Relaxed surfaces of Sr2NNa2 (P-3m1)

Miller indices refer to the conventional cell with roughly a = 3.8 Å, c = 26.0 Å. A slab's termination, or an adsorbate's site, needn't be the most stable one. Unless it was free, the lattice is the bulk crystal's, which may come from another functional.

A (0001) slab (2 N, 4 Na and 4 Sr atoms), relaxed in r2SCAN:
10
Lattice="3.8275 0 0 -1.9138 3.3147 0 0 0 37.3777" pbc="T T F"
Sr 0 2.21 7.849
N 1.914 1.105 9.162
Sr 0 0 10.584
Na 0 2.21 14.13
Na 1.914 1.105 17.182
Na 0 2.21 20.196
Na 1.914 1.105 23.247
Sr 0 0 26.794
N 0 2.21 28.215
Sr 1.914 1.105 29.528

A (1 0 -1 13) slab (12 N, 24 Na and 24 Sr atoms), relaxed in r2SCAN with the first 30 atoms held:
60
Lattice="3.8275 0 0 1.9138 50.4391 0 0 0 29.5821" pbc="T T F"
Na 3.828 9.794 12.911
Sr 1.914 42.101 12.868
N 1.914 44.708 12.903
Sr 1.914 47.295 12.904
Na 1.914 21.476 12.981
Na 1.914 3.476 13.156
Na 3.828 15.158 13.225
Sr 3.828 28.096 13.233
N 3.828 30.683 13.234
Sr 3.828 33.291 13.268
Na 1.914 6.962 14.634
Sr 3.828 39.269 14.591
N 3.828 41.876 14.626
Sr 3.828 44.464 14.627
Na 3.828 18.644 14.704
Na 3.828 0.644 14.878
Na 1.914 12.326 14.948
Sr 1.914 25.264 14.956
N 1.914 27.851 14.956
Sr 1.914 30.459 14.991
Sr 1.914 36.437 16.314
N 1.914 39.045 16.349
Sr 1.914 41.632 16.349
Na 3.828 4.13 16.357
Na 1.914 15.812 16.426
Na 3.828 48.251 16.601
Na 3.828 9.495 16.671
Sr 3.828 22.432 16.678
N 3.828 25.019 16.679
Sr 3.828 27.627 16.714
Sr 1.914 0.763 8.192
Na 3.828 11.889 8.247
Sr 1.914 47.891 9.425
N 1.914 50.347 9.517
Na 3.828 15.288 9.586
Na 1.914 9.078 9.82
Sr 3.828 34.238 10.168
Sr 3.828 44.979 11.15
N 3.828 47.531 11.156
Na 1.914 12.584 11.286
Sr 3.828 50.223 11.29
Na 3.827 6.209 11.429
Na 1.914 17.929 11.541
Sr 1.914 30.946 11.46
N 1.914 33.383 11.477
Na 1.914 1.359 18.041
N 3.827 36.344 18.105
Sr 3.827 38.782 18.122
Na 3.828 13.08 18.153
Na 1.914 6.705 18.296
Sr 1.914 19.505 18.292
N 1.914 22.197 18.426
Sr 1.914 24.749 18.432
Sr 1.914 35.489 19.414
Na 1.914 10.211 19.762
Na 3.828 4 19.996
N 3.827 19.381 20.065
Sr 3.827 21.836 20.157
Na 3.827 7.4 21.335
Sr 1.914 18.526 21.39

A (01-19) slab (10 N, 20 Na and 20 Sr atoms), relaxed in r2SCAN:
50
Lattice="3.8275 0 0 -1.9138 39.714 0 0 0 24.9893" pbc="T T F"
Na 1.915 0.872 7.367
Sr 0 34.64 7.556
Na 1.914 11.147 7.681
Na 1.913 7.206 7.92
N 1.914 33.065 8.184
Sr 0 31.413 8.361
Sr 1.914 24.879 8.733
Na 1.914 16.956 8.903
Na 0 3.844 9.214
Sr 1.914 21.595 9.166
N 0 23.247 9.215
Sr 1.913 37.485 9.407
Na 0 13.6 9.853
N 0 35.825 9.859
Na 0 9.488 10.198
Sr 1.914 34.101 10.445
Sr 0 27.5 10.773
N 1.914 25.814 11.15
Sr 1.913 0.525 11.375
Na 1.914 6.326 11.376
Na 0 18.707 11.405
Sr 0 24.065 11.572
N 1.913 38.546 11.799
Sr 0 36.837 12.264
Na 1.914 11.711 12.539
Na 1.914 15.554 12.45
Sr 1.914 30.141 12.725
N 0 28.433 13.191
Sr 0 3.199 13.417
Na 0 8.557 13.584
Na 1.914 20.938 13.614
Sr 1.915 26.739 13.615
N 1.913 1.45 13.839
Sr 1.913 39.478 14.217
Sr 0 32.878 14.544
Na 0 17.776 14.791
Na 0 13.664 15.136
N 1.914 31.154 15.13
Sr 0 29.493 15.583
N 0 4.017 15.774
Sr 1.913 5.669 15.823
Na 0 23.42 15.776
Na 1.914 10.309 16.087
Sr 1.913 2.385 16.256
Sr 1.914 35.566 16.629
N 0 33.914 16.805
Na 1.915 20.058 17.069
Na 1.914 16.117 17.308
Sr 1.914 32.338 17.433
Na 1.913 26.392 17.622

A (01-14) slab (8 N, 16 Na and 16 Sr atoms), relaxed in r2SCAN:
40
Lattice="3.8275 0 0 0 29.3772 0 0 0 25.8128" pbc="T T F"
Sr 0 19.23 7.768
Na 0 8.442 8.304
N 1.914 20.695 8.427
Sr 0 27.2 8.357
Na 1.914 15.52 8.496
Na 1.914 5.059 8.637
Sr 0 22.432 8.605
Na 0 12.17 8.866
N 1.914 28.718 8.928
Sr 0 1.077 9.047
Sr 1.914 20.552 10.905
Na 1.914 9.895 11.154
N 0 22.299 11.211
Na 0 16.822 11.403
Sr 1.914 28.668 11.402
Na 0 6.615 11.475
Sr 1.914 23.994 11.538
N 0 1.057 11.665
Na 1.914 13.58 11.747
Sr 1.914 2.74 11.977
Sr 0 22.149 13.835
Na 0 11.309 14.066
N 1.914 23.832 14.148
Sr 0 0.895 14.275
Na 1.914 18.274 14.337
Na 1.914 8.067 14.409
Sr 0 25.598 14.411
N 1.914 2.59 14.602
Na 0 14.995 14.659
Sr 0 4.337 14.908
Sr 1.914 23.812 16.766
Na 1.914 12.719 16.947
N 0 25.549 16.885
Sr 1.914 2.457 17.208
Na 0 19.83 17.176
Na 0 9.37 17.317
N 0 4.194 17.386
Na 1.914 16.448 17.508
Sr 1.914 27.066 17.455
Sr 1.914 5.66 18.045
